Relaxed structures from a DFT study of one NO molecule in densified amorphous SiO2

They can include metastable forms, forms that only their symmetry keeps from distorting, and reference structures, such as a clean host or a free molecule. Many lattices were held, and may come from another functional. Learned potentials proposed many of the starting structures, and made any amorphous part.

A cell of the film with one added NO (1 N, 81 O and 40 Si atoms, net moment 1 μB), relaxed in r2SCAN+rVV10:
122
Lattice="11.6575 -0.2439 0.1905 -0.2482 11.7845 -0.1265 0.1936 -0.1264 11.6049" pbc="T T T"
Si 1.509 10.944 0.122
O 1.219 5.841 0.163
O 7.196 7.962 0.234
Si 6.941 6.35 0.314
O 4.436 2.897 0.434
Si 10.544 9.153 0.384
O 4.99 9.454 0.37
O 2.357 9.704 0.65
O 5.597 0.648 0.889
O 8.053 5.364 0.923
O 3.455 7.476 0.94
Si 9.607 5.022 1.023
Si 4.15 6.047 1.036
O 11.355 7.919 1.063
Si 3.686 9.032 1.209
O 9.981 3.465 1.308
O 1.743 0.268 1.409
O 5.719 6.161 1.382
O 9.556 9.749 1.524
Si 5.063 1.995 1.618
Si 1.519 5.447 1.713
O 0.865 3.998 1.969
O 3.112 5.243 2.002
O 10.097 5.95 2.259
O 11.396 1.403 2.382
O 6.296 2.732 2.386
Si 11.126 2.984 2.364
Si 11.146 7.157 2.482
O 0.874 6.621 2.646
Si 0.794 0.524 2.682
O 3.933 1.718 2.733
O 3.82 9.324 2.802
O 6.835 8.542 3.1
Si 10.059 9.82 3.08
O 11.367 10.76 3.19
O 10.559 8.306 3.483
N 7.452 7.695 3.61
O 10.563 3.392 3.802
O 1.759 0.892 3.927
Si 6.471 3.383 3.864
O 5.541 4.694 3.917
O 8.859 10.416 3.969
O 4.487 7.134 4.081
Si 3.257 1.449 4.18
O 8.015 3.737 4.19
Si 3.636 8.51 4.187
O 8.989 1.292 4.336
O 2.065 8.146 4.424
Si 9.301 2.857 4.628
O 6.876 -0.144 4.939
Si 8.502 -0.132 4.946
Si 4.918 5.807 4.9
O 4.252 0.46 5.021
O 6.028 2.358 5.038
O 3.096 2.774 5.073
O 4.199 9.407 5.422
Si 5.743 0.854 5.554
O 0.906 4.109 5.601
O 3.545 5.233 5.551
O 11.313 6.987 5.739
Si 1.122 7.913 5.715
Si 2.518 4.017 5.901
O 6.114 6.239 5.916
O 9.841 3.064 6.13
O 8.813 6.104 6.198
O 8.829 11.521 6.308
O 0.963 9.386 6.367
Si 11.255 3.587 6.755
Si 10.278 6.376 6.85
O 1.907 6.976 6.791
Si 7.358 6.17 6.942
Si 4.784 9.327 6.927
O 6.394 9.489 6.969
O 5.859 0.841 7.175
O 10.889 5.004 7.432
O 2.597 3.835 7.503
O 4.368 7.862 7.513
O 11.629 2.458 7.824
O 7.088 4.879 7.878
O 7.513 7.441 7.916
Si 1.224 9.792 7.907
O 4.295 10.543 7.878
O 1.673 11.32 7.913
Si 9.009 11.487 7.896
Si 2.899 7.378 8.02
O 10.119 7.341 8.144
Si 7.258 8.982 8.255
O 10.796 0.027 8.419
O 8.514 10.011 8.403
Si 5.104 0.219 8.47
O 2.28 8.76 8.617
O 8.417 0.935 8.686
O 3.808 1.143 8.8
Si 2.398 4.523 8.938
O 3.037 6.043 8.916
O 11.522 9.359 8.921
Si 11.401 1.42 9.026
Si 2.402 0.494 9.246
Si 7.033 4.414 9.415
O 0.867 4.677 9.445
Si 10.857 7.988 9.414
O 1.175 1.486 9.551
O 6.413 8.95 9.637
O 5.721 3.506 9.716
O 8.322 3.478 9.67
O 5.991 0.113 9.824
O 0.335 7.205 9.764
Si 8.738 1.946 9.932
O 3.093 3.499 9.972
O 10.344 1.943 10.143
O 6.978 5.71 10.388
O 2.45 11.41 10.442
Si 0.372 5.779 10.525
Si 4.48 3.698 10.74
O 9.946 8.451 10.688
O 7.895 1.381 11.192
O 4.384 5.238 11.194
O 10.522 5.268 11.228
Si 6.606 9.132 11.236
Si 6.787 0.198 11.251
O 0.181 10.382 11.383
O 7.319 10.582 11.418

A cell of the film with one added NO (1 N, 81 O and 40 Si atoms, net moment 1 μB), relaxed in r2SCAN+rVV10:
122
Lattice="11.7493 -0.0662 -0.1625 -0.0661 11.8733 -0.0341 -0.1629 -0.0379 11.2884" pbc="T T T"
O 8.03 5.251 -0.081
O 4.8 9.475 -0.002
O 3.217 7.366 0.057
Si 2.018 6.295 0.226
O 0.628 7.146 0.327
O 2.324 9.879 0.387
Si 9.539 4.98 0.494
Si 10.354 10.559 0.648
O 0.108 11.153 0.586
O 6.829 7.436 0.667
Si 3.492 8.818 0.686
O 10.405 8.938 0.787
O 6.197 1.783 0.943
O 2.16 1.261 1.113
Si 11.164 7.547 1.148
O 10.115 6.321 1.183
O 6.302 11.112 1.271
O 2.204 5.319 1.509
O 9.359 3.8 1.557
O 9.891 11.423 1.948
Si 6.016 0.611 2.102
Si 6.864 7.509 2.274
O 3.542 8.517 2.299
O 11.678 1.612 2.418
Si 1.54 1.63 2.546
O 4.47 4.313 2.47
O 4.504 0.864 2.635
Si 2.866 4.51 2.748
O 0.086 7.894 2.748
O 6.016 8.821 2.729
O 8.372 7.775 2.807
O 6.283 6.145 2.919
Si 10.409 0.763 2.981
O 2.144 3.074 2.967
Si 8.789 3.375 3.001
O 9.154 1.795 3.136
O 7.174 3.666 3.064
Si 5.857 4.622 3.282
O 2.048 0.378 3.446
O 6.807 0.376 3.515
Si 4.564 9.018 3.451
Si 3.618 0.166 3.797
O 4.038 10.502 3.818
O 8.37 10.187 3.932
O 9.627 4.244 4.098
O 2.554 5.392 4.082
Si 8.649 8.612 4.17
Si -0.034 8.221 4.308
O 10.89 0.207 4.441
O 10.179 8.383 4.606
Si 7.321 11.224 4.599
O 0.913 9.487 4.711
O 5.355 4.429 4.806
O 4.838 8.23 4.862
O 0.542 6.949 5.098
O 3.698 0.929 5.232
O 0.421 4.42 5.279
Si 1.473 5.644 5.258
O 7.555 8.085 5.264
Si 10.615 4.008 5.369
O 6.244 10.329 5.457
O 8.148 0.215 5.728
O 10.571 2.452 5.704
Si 11.233 0.999 5.83
Si 6.134 8.725 5.756
O 7.526 4.514 6.153
Si 1.545 9.618 6.204
O 1.079 1.254 6.268
Si 5.914 4.402 6.304
Si 2.614 0.707 6.438
O 2.618 8.442 6.485
O 2.328 10.985 6.465
O 10.057 4.851 6.639
O 2.264 5.859 6.659
O 10.369 0.337 7.054
O 5.337 3.124 7.12
O 5.512 5.734 7.09
Si 8.744 0.545 7.167
Si 8.578 5.095 7.232
O 0.29 9.43 7.223
O 5.94 8.307 7.312
O 8.15 2.032 7.429
Si 2.57 7.195 7.523
O 8.42 6.672 7.573
O 3.363 1.373 7.715
Si 5.448 6.962 8.106
Si 4.199 2.691 8.202
O 3.118 3.916 8.282
O 3.89 7.134 8.426
O 8.749 9.243 8.383
N 4.38 10.338 8.403
O 8.082 11.625 8.412
O 10.691 7.552 8.524
O 8.234 4.318 8.627
O 1.436 7.509 8.619
Si 9.107 7.694 8.62
Si 0.231 8.562 8.591
O 3.339 10.03 8.827
Si 8.317 2.715 8.877
O 0.406 3.686 8.947
O 9.834 2.346 9.254
Si 1.955 3.949 9.402
Si 8.288 10.398 9.426
O 6.207 6.637 9.492
O 4.908 2.483 9.652
O 0.317 9.607 9.801
Si 11.043 3.156 9.896
O 7.379 2.13 10.045
O 1.622 0.097 10.111
O 8.627 7.377 10.126
O 1.943 5.318 10.218
O 6.95 9.904 10.198
O 5.475 0.085 10.311
O 2.384 2.677 10.314
Si 5.93 1.634 10.582
O 9.306 10.823 10.613
O 10.459 4.45 10.676
Si 7.297 6.643 10.682
Si 1.048 10.607 10.817
Si 1.483 1.503 10.925
O -0.008 2.13 11.023
Si 5.761 10.566 11.065

A cell of the film with one added NO (1 N, 81 O and 40 Si atoms, net moment 1 μB), relaxed in r2SCAN+rVV10:
122
Lattice="11.7493 -0.0662 -0.1625 -0.0661 11.8733 -0.0341 -0.1629 -0.0379 11.2884" pbc="T T T"
O 8.032 5.256 -0.078
O 4.784 9.493 0.014
O 3.214 7.377 0.059
Si 2.023 6.295 0.225
O 0.629 7.14 0.323
O 2.3 9.879 0.428
Si 9.541 4.983 0.496
Si 10.347 10.561 0.646
O 0.091 11.17 0.563
O 6.823 7.441 0.666
Si 3.481 8.824 0.703
O 10.415 8.941 0.787
O 6.199 1.784 0.946
O 2.161 1.257 1.109
Si 11.17 7.547 1.147
O 10.118 6.324 1.185
O 6.325 11.113 1.268
O 2.21 5.319 1.506
O 9.36 3.804 1.56
O 9.89 11.423 1.95
Si 6.023 0.607 2.101
Si 6.863 7.512 2.273
O 3.542 8.507 2.312
O 11.679 1.611 2.416
Si 1.541 1.628 2.542
O 4.475 4.311 2.469
O 4.506 0.847 2.627
Si 2.87 4.507 2.744
O 0.097 7.893 2.744
O 6.015 8.824 2.733
O 8.373 7.781 2.799
O 6.284 6.147 2.917
Si 10.41 0.764 2.98
O 2.147 3.071 2.961
Si 8.791 3.378 3.003
O 9.156 1.797 3.136
O 7.177 3.669 3.068
Si 5.86 4.625 3.283
O 2.048 0.374 3.442
O 6.808 0.373 3.518
Si 4.565 9.013 3.462
Si 3.618 0.161 3.794
O 4.036 10.497 3.829
O 8.376 10.188 3.935
O 9.63 4.247 4.101
O 2.556 5.388 4.078
Si 8.653 8.611 4.165
Si -0.028 8.22 4.305
O 10.89 0.21 4.442
O 10.183 8.377 4.598
Si 7.325 11.223 4.601
O 0.908 9.493 4.712
O 5.355 4.435 4.807
O 4.846 8.225 4.87
O 0.55 6.951 5.095
O 3.697 0.932 5.226
O 0.423 4.422 5.284
Si 1.479 5.643 5.256
O 7.563 8.081 5.258
Si 10.616 4.011 5.372
O 6.251 10.325 5.461
O 8.148 0.219 5.728
O 10.571 2.455 5.706
Si 11.232 1.001 5.831
Si 6.145 8.72 5.76
O 7.523 4.52 6.157
Si 1.544 9.622 6.204
O 1.079 1.257 6.266
Si 5.911 4.404 6.306
Si 2.614 0.712 6.432
O 2.614 8.441 6.472
O 2.33 10.99 6.461
O 10.056 4.853 6.642
O 2.278 5.858 6.652
O 10.369 0.338 7.055
O 5.338 3.121 7.116
O 5.499 5.73 7.098
Si 8.743 0.547 7.169
Si 8.577 5.096 7.235
O 0.293 9.436 7.227
O 5.963 8.3 7.314
O 8.15 2.034 7.432
Si 2.573 7.198 7.514
O 8.419 6.672 7.577
O 3.365 1.373 7.711
Si 5.451 6.965 8.107
Si 4.201 2.69 8.2
O 3.12 3.914 8.279
O 3.892 7.16 8.422
O 8.743 9.245 8.38
O 4.328 10.311 8.362
O 8.079 11.626 8.412
O 10.688 7.558 8.525
O 8.234 4.319 8.631
O 1.43 7.495 8.605
Si 9.105 7.697 8.621
Si 0.234 8.56 8.591
N 3.306 10.012 8.831
Si 8.318 2.716 8.88
O 0.409 3.693 8.95
O 9.836 2.349 9.254
Si 1.96 3.949 9.402
Si 8.271 10.394 9.423
O 6.202 6.632 9.495
O 4.912 2.486 9.65
O 0.325 9.594 9.81
Si 11.046 3.158 9.896
O 7.381 2.13 10.049
O 1.634 0.088 10.111
O 8.622 7.385 10.127
O 1.959 5.318 10.217
O 6.92 9.899 10.175
O 5.471 0.09 10.317
O 2.386 2.672 10.308
Si 5.931 1.636 10.585
O 9.276 10.812 10.623
O 10.461 4.449 10.681
Si 7.294 6.646 10.683
Si 1.048 10.603 10.822
Si 1.487 1.498 10.92
O -0.004 2.126 11.016
Si 5.756 10.572 11.069

A cell of the film with one added NO (1 N, 81 O and 40 Si atoms, net moment 1 μB), relaxed in r2SCAN+rVV10:
122
Lattice="11.7493 -0.0662 -0.1625 -0.0661 11.8733 -0.0341 -0.1629 -0.0379 11.2884" pbc="T T T"
O 8.08 5.335 -0.116
O 3.166 7.343 0.026
N 5.62 4.411 0.255
Si 1.971 6.285 0.253
O 0.606 7.167 0.386
O 2.343 9.884 0.4
Si 9.55 4.998 0.512
Si 3.503 8.79 0.62
Si 10.33 10.561 0.633
O 0.098 11.138 0.614
O 6.945 7.54 0.688
O 10.371 8.946 0.829
O 6.157 1.681 0.882
O 2.146 1.28 1.128
O 10.126 6.319 1.241
Si 11.147 7.57 1.208
O 6.167 11.016 1.2
O 2.196 5.318 1.538
O 9.299 3.824 1.565
O 9.826 11.456 1.896
Si 5.959 0.527 2.039
O 3.641 8.488 2.224
Si 6.917 7.538 2.296
O 11.642 1.615 2.41
O 4.431 4.292 2.547
O 4.47 0.819 2.613
Si 1.504 1.632 2.556
Si 2.827 4.509 2.795
O 0.067 7.943 2.804
O 6.078 8.851 2.766
O 6.268 6.167 2.855
O 8.412 7.75 2.889
Si 10.36 0.77 2.951
O 2.096 3.075 3.003
Si 8.757 3.389 3.017
O 9.116 1.807 3.132
O 7.144 3.685 3.107
Si 5.841 4.664 3.295
O 6.8 0.305 3.42
O 2.008 0.362 3.437
Si 4.592 9.008 3.427
Si 3.579 0.13 3.772
O 3.988 10.462 3.795
O 8.397 10.189 3.964
O 9.623 4.234 4.114
O 2.526 5.405 4.119
Si 8.672 8.62 4.236
O 10.836 0.173 4.396
Si -0.016 8.258 4.372
Si 7.304 11.221 4.562
O 10.202 8.422 4.692
O 5.353 4.575 4.831
O 4.843 8.215 4.841
O 0.966 9.505 4.768
O 0.548 6.975 5.149
O 3.676 0.885 5.208
O 0.411 4.435 5.314
Si 1.462 5.659 5.309
O 7.558 8.108 5.315
Si 10.612 3.984 5.383
O 6.214 10.339 5.415
O 8.072 0.268 5.688
O 10.602 2.42 5.677
Si 11.206 0.941 5.79
Si 6.115 8.742 5.753
O 1.055 1.119 6.225
O 7.53 4.515 6.158
Si 5.917 4.465 6.32
Si 1.622 9.612 6.256
Si 2.615 0.668 6.433
O 2.671 8.417 6.528
O 2.45 10.943 6.583
O 10.053 4.798 6.671
O 2.26 5.859 6.708
O 10.32 0.296 7.005
Si 8.703 0.544 7.128
O 5.297 3.178 7.088
O 5.584 5.781 7.16
Si 8.576 5.077 7.25
O 5.901 8.379 7.316
O 0.356 9.457 7.264
O 8.153 2.04 7.419
O 8.447 6.658 7.585
Si 2.605 7.185 7.578
O 3.312 1.431 7.669
Si 5.479 7.034 8.141
Si 4.169 2.719 8.168
O 3.102 3.948 8.312
O 8.783 9.248 8.321
O 8.051 11.613 8.371
O 3.919 7.117 8.486
O 10.735 7.547 8.463
O 8.209 4.307 8.642
Si 9.157 7.706 8.586
Si 0.266 8.569 8.613
O 1.48 7.531 8.674
Si 8.303 2.703 8.877
O 0.387 3.648 8.944
O 9.814 2.34 9.277
Si 1.926 3.944 9.417
Si 8.296 10.384 9.377
O 6.289 6.785 9.509
O 4.886 2.414 9.585
O 0.31 9.595 9.842
Si 11.031 3.143 9.909
O 7.355 2.098 10.023
O 1.621 0.086 10.134
O 8.732 7.448 10.122
O 6.96 9.868 10.139
O 5.472 0.024 10.2
O 2.376 2.676 10.325
O 1.832 5.298 10.251
Si 5.903 1.573 10.519
O 9.317 10.8 10.566
O 10.473 4.44 10.71
Si 7.387 6.756 10.687
Si 1.046 10.603 10.849
Si 1.477 1.5 10.934
O 4.675 4.949 10.897
O -0.02 2.11 11.027
Si 5.725 10.509 10.96
O 4.599 9.362 11.087

A cell of the film with one added NO (1 N, 81 O and 40 Si atoms, net moment 1 μB), relaxed in r2SCAN+rVV10:
122
Lattice="11.7493 -0.0662 -0.1625 -0.0661 11.8733 -0.0341 -0.1629 -0.0379 11.2884" pbc="T T T"
O 8.104 5.343 -0.109
O 3.157 7.359 0.019
O 5.696 4.361 0.188
Si 1.972 6.291 0.248
O 0.607 7.174 0.382
O 2.348 9.903 0.414
Si 9.568 5.005 0.52
Si 3.499 8.797 0.628
Si 10.328 10.565 0.626
O 0.095 11.145 0.607
O 6.936 7.535 0.686
O 10.371 8.95 0.823
O 6.144 1.689 0.874
O 2.151 1.282 1.13
Si 11.153 7.579 1.208
O 6.182 11.024 1.197
O 10.14 6.324 1.254
O 2.196 5.323 1.532
O 9.311 3.827 1.57
O 9.822 11.458 1.889
Si 5.958 0.532 2.036
O 3.633 8.483 2.231
Si 6.91 7.535 2.295
O 11.641 1.614 2.409
O 4.468 0.815 2.608
Si 1.503 1.634 2.556
O 4.427 4.293 2.552
Si 2.826 4.513 2.791
O 6.265 6.16 2.847
O 0.077 7.963 2.8
O 6.071 8.847 2.765
Si 10.358 0.77 2.947
O 8.405 7.751 2.887
O 2.091 3.08 2.999
Si 8.756 3.39 3.017
O 9.114 1.807 3.129
O 7.141 3.683 3.098
Si 5.836 4.66 3.297
O 6.793 0.308 3.422
O 2.007 0.365 3.438
Si 4.587 9.004 3.432
Si 3.578 0.128 3.771
O 3.985 10.46 3.797
O 8.389 10.19 3.962
O 9.613 4.233 4.121
O 2.521 5.41 4.114
Si 8.668 8.621 4.232
O 10.832 0.171 4.392
Si -0.016 8.267 4.369
Si 7.297 11.222 4.564
O 10.199 8.426 4.684
O 5.356 4.571 4.835
O 4.844 8.212 4.847
O 0.963 9.513 4.772
O 0.545 6.98 5.144
O 3.676 0.882 5.208
O 0.405 4.44 5.308
Si 1.457 5.662 5.303
O 7.559 8.107 5.315
Si 10.609 3.983 5.384
O 6.213 10.337 5.422
O 8.066 0.272 5.687
O 10.604 2.418 5.673
Si 11.204 0.938 5.786
Si 6.117 8.738 5.759
O 1.053 1.113 6.22
O 7.532 4.511 6.162
Si 5.919 4.457 6.323
Si 1.619 9.614 6.26
Si 2.613 0.666 6.432
O 2.667 8.417 6.527
O 2.451 10.942 6.589
O 10.054 4.793 6.677
O 2.256 5.858 6.703
O 10.318 0.293 7.001
Si 8.702 0.545 7.125
O 5.3 3.168 7.086
O 5.58 5.77 7.164
Si 8.577 5.075 7.255
O 5.907 8.365 7.322
O 0.352 9.457 7.267
O 8.166 2.045 7.421
O 8.447 6.657 7.587
Si 2.601 7.182 7.574
O 3.307 1.431 7.668
Si 5.475 7.021 8.146
Si 4.168 2.716 8.165
O 3.103 3.947 8.308
O 8.778 9.252 8.31
O 8.045 11.615 8.367
O 3.914 7.114 8.483
O 10.732 7.555 8.477
O 8.209 4.307 8.648
Si 9.152 7.712 8.584
Si 0.267 8.57 8.617
O 1.475 7.525 8.669
Si 8.307 2.703 8.882
O 0.392 3.646 8.943
O 9.816 2.346 9.29
Si 1.93 3.95 9.415
Si 8.293 10.385 9.37
O 6.272 6.752 9.523
O 4.884 2.405 9.58
O 0.328 9.597 9.844
Si 11.039 3.149 9.914
O 7.355 2.089 10.02
O 1.628 0.096 10.134
O 8.714 7.464 10.117
O 6.959 9.864 10.135
O 5.469 0.015 10.196
O 1.824 5.306 10.244
O 2.384 2.689 10.333
Si 5.902 1.563 10.51
O 9.315 10.801 10.559
O 10.491 4.449 10.717
Si 7.386 6.749 10.69
Si 1.486 1.509 10.937
Si 1.053 10.613 10.851
O -0.012 2.116 11.031
N 4.663 4.9 10.961
Si 5.728 10.505 10.963
O 4.601 9.363 11.1

A cell of the film with one added NO (1 N, 81 O and 40 Si atoms, net moment 1 μB), relaxed in r2SCAN+rVV10:
122
Lattice="11.7493 -0.0662 -0.1625 -0.0661 11.8733 -0.0341 -0.1629 -0.0379 11.2884" pbc="T T T"
O 8.01 5.254 -0.064
O 2.382 9.737 -0.059
O 3.808 0.45 -0.01
O 3.302 7.278 0.091
Si 2.032 6.296 0.301
O 0.662 7.194 0.388
Si 9.525 4.976 0.484
Si 3.573 8.806 0.508
O 6.868 7.45 0.653
Si 10.392 10.518 0.748
O 0.216 10.942 0.781
O 6.271 1.708 0.901
O 10.325 8.894 0.871
N 3.576 11.598 0.859
O 1.876 1.535 1.107
O 10.149 6.278 1.213
Si 11.162 7.533 1.206
O 6.282 11.062 1.26
O 9.359 3.777 1.534
O 2.154 5.37 1.627
O 9.919 11.446 1.995
Si 6.075 0.583 2.097
O 3.555 8.716 2.146
Si 6.874 7.501 2.262
O 4.435 4.342 2.482
Si 1.466 1.745 2.618
O 11.613 1.709 2.582
O 4.601 0.979 2.703
O 6.027 8.821 2.692
Si 2.852 4.561 2.846
O 8.378 7.73 2.823
O 0.078 7.902 2.807
O 6.256 6.153 2.903
Si 8.777 3.386 2.987
O 7.161 3.689 3.049
Si 10.367 0.784 3.055
O 2.129 3.134 3.11
O 9.096 1.799 3.168
Si 5.836 4.633 3.278
O 2.082 0.446 3.375
Si 4.562 9.093 3.362
O 6.87 0.329 3.497
Si 3.636 0.238 3.787
O 4.066 10.577 3.777
O 8.38 10.144 3.932
O 9.635 4.249 4.076
O 2.582 5.444 4.194
Si 8.637 8.57 4.187
Si -0.037 8.243 4.367
O 10.838 0.191 4.502
Si 7.342 11.185 4.604
O 10.164 8.363 4.656
O 5.313 4.423 4.796
O 4.776 8.276 4.777
O 0.923 9.51 4.764
O 0.55 6.988 5.17
O 7.494 8.059 5.237
O 3.665 0.931 5.253
O 0.412 4.456 5.311
Si 1.467 5.678 5.348
Si 10.605 4.025 5.364
O 6.221 10.322 5.427
O 10.577 2.47 5.71
Si 6.07 8.72 5.708
O 8.168 0.132 5.764
Si 11.213 1.007 5.869
O 7.491 4.571 6.064
O 1.067 1.216 6.281
Si 5.886 4.427 6.289
Si 1.568 9.625 6.259
Si 2.61 0.702 6.479
O 10.012 4.874 6.615
O 2.632 8.443 6.55
O 2.371 10.975 6.587
O 2.195 5.882 6.788
O 10.355 0.379 7.104
O 5.348 3.15 7.133
O 5.49 5.765 7.071
Si 8.723 0.527 7.204
Si 8.522 5.155 7.158
O 5.875 8.333 7.27
O 0.294 9.426 7.251
O 8.011 1.978 7.41
O 8.391 6.731 7.513
Si 2.567 7.227 7.621
O 3.351 1.421 7.724
Si 5.444 6.989 8.099
Si 4.232 2.697 8.234
O 3.212 3.971 8.37
O 10.727 7.419 8.429
O 8.925 9.245 8.429
O 8.093 4.381 8.532
O 3.9 7.133 8.494
O 8.154 11.6 8.481
Si 9.154 7.662 8.593
Si 0.182 8.544 8.604
O 1.481 7.615 8.75
Si 8.276 2.788 8.777
O 9.85 2.545 8.943
O 0.426 3.833 8.869
Si 1.967 3.972 9.401
O 6.244 6.678 9.465
Si 8.44 10.38 9.485
O 4.966 2.375 9.652
Si 11.002 3.287 9.74
O 0.051 9.602 9.807
O 1.346 0.095 10.126
O 7.482 2.229 10.057
O 8.688 7.308 10.094
O 5.881 -0.002 10.17
O 2.28 2.594 10.187
O 1.935 5.268 10.331
O 7.158 9.768 10.282
Si 6.076 1.577 10.535
O 10.392 4.518 10.592
O 11.561 2.129 10.712
Si 7.321 6.65 10.663
O 9.439 10.869 10.67
Si 0.934 10.536 10.771
Si 1.286 1.543 10.875
Si 5.92 10.498 11.02
O 4.731 9.395 11.084

A cell of the film with one added NO (1 N, 81 O and 40 Si atoms, net moment 1 μB), relaxed in r2SCAN+rVV10:
122
Lattice="11.7493 -0.0662 -0.1625 -0.0661 11.8733 -0.0341 -0.1629 -0.0379 11.2884" pbc="T T T"
O 8.026 5.291 -0.029
O 3.207 7.406 0.108
O 4.786 9.517 0.053
Si 2.011 6.332 0.277
O 0.62 7.181 0.377
Si 9.534 5.019 0.546
O 2.309 9.917 0.451
O 0.095 11.196 0.631
O 6.825 7.479 0.717
Si 3.481 8.856 0.742
Si 10.344 10.598 0.697
O 10.4 8.976 0.835
O 6.19 1.819 0.991
O 2.153 1.298 1.163
O 10.11 6.359 1.237
Si 11.158 7.586 1.198
O 6.299 11.149 1.315
O 9.354 3.839 1.61
O 2.198 5.357 1.56
O 9.882 11.46 1.999
Si 6.009 0.646 2.148
Si 6.859 7.549 2.324
O 3.536 8.55 2.353
O 11.671 1.649 2.469
O 4.465 4.351 2.52
Si 1.533 1.668 2.596
O 4.497 0.897 2.681
Si 2.861 4.547 2.798
O 0.082 7.936 2.796
O 6.01 8.86 2.78
O 8.367 7.816 2.857
Si 10.402 0.8 3.031
O 2.137 3.111 3.016
O 6.278 6.184 2.966
Si 8.783 3.413 3.052
O 7.168 3.704 3.115
O 9.147 1.832 3.186
Si 5.852 4.662 3.331
O 2.041 0.414 3.496
Si 4.559 9.055 3.504
O 6.8 0.41 3.562
Si 3.612 0.203 3.845
O 4.032 10.539 3.87
O 8.367 10.227 3.985
O 2.549 5.428 4.133
O 9.622 4.278 4.152
Si 8.644 8.651 4.221
Si -0.038 8.26 4.358
O 10.883 0.244 4.492
Si 7.314 11.263 4.648
O 10.175 8.42 4.656
O 0.908 9.525 4.763
O 5.35 4.47 4.856
O 4.834 8.267 4.914
O 0.538 6.988 5.146
O 3.692 0.97 5.279
O 0.415 4.458 5.33
Si 1.468 5.681 5.309
O 7.551 8.123 5.314
Si 10.61 4.044 5.422
O 6.239 10.367 5.508
O 8.137 0.259 5.776
O 10.569 2.488 5.758
Si 6.13 8.763 5.808
Si 11.226 1.033 5.882
O 7.521 4.553 6.203
O 1.073 1.282 6.321
Si 1.545 9.656 6.254
Si 5.909 4.442 6.354
Si 2.612 0.743 6.486
O 2.614 8.476 6.535
O 2.336 11.02 6.511
O 10.052 4.888 6.691
O 2.258 5.895 6.71
O 10.359 0.371 7.104
O 5.507 5.773 7.141
Si 8.734 0.583 7.217
O 5.331 3.163 7.168
Si 8.572 5.133 7.283
O 0.291 9.474 7.276
O 5.938 8.346 7.363
O 8.144 2.071 7.481
O 8.416 6.71 7.623
Si 2.566 7.231 7.573
O 3.359 1.411 7.763
Si 4.194 2.73 8.25
Si 5.444 7.001 8.157
O 3.112 3.953 8.331
O 8.743 9.282 8.432
O 3.886 7.173 8.476
N 4.355 10.352 8.497
O 8.071 11.662 8.46
O 10.687 7.593 8.57
Si 0.227 8.602 8.641
O 8.227 4.357 8.679
O 1.432 7.547 8.668
Si 9.103 7.733 8.668
Si 8.312 2.754 8.928
O 3.299 10.063 8.899
O 0.4 3.726 8.999
O 9.829 2.386 9.305
Si 1.95 3.986 9.453
O 6.202 6.674 9.543
Si 8.277 10.434 9.475
O 4.903 2.522 9.7
Si 11.038 3.195 9.947
O 0.314 9.643 9.855
O 7.373 2.168 10.096
O 1.619 0.133 10.163
O 8.623 7.416 10.175
O 6.937 9.938 10.242
O 1.941 5.355 10.269
O 5.468 0.124 10.357
O 2.378 2.713 10.363
Si 5.925 1.672 10.631
O 10.454 4.488 10.729
Si 7.293 6.683 10.732
O 9.291 10.86 10.664
Si 1.041 10.645 10.872
Si 1.477 1.54 10.975
O -0.013 2.168 11.073
Si 5.751 10.603 11.111
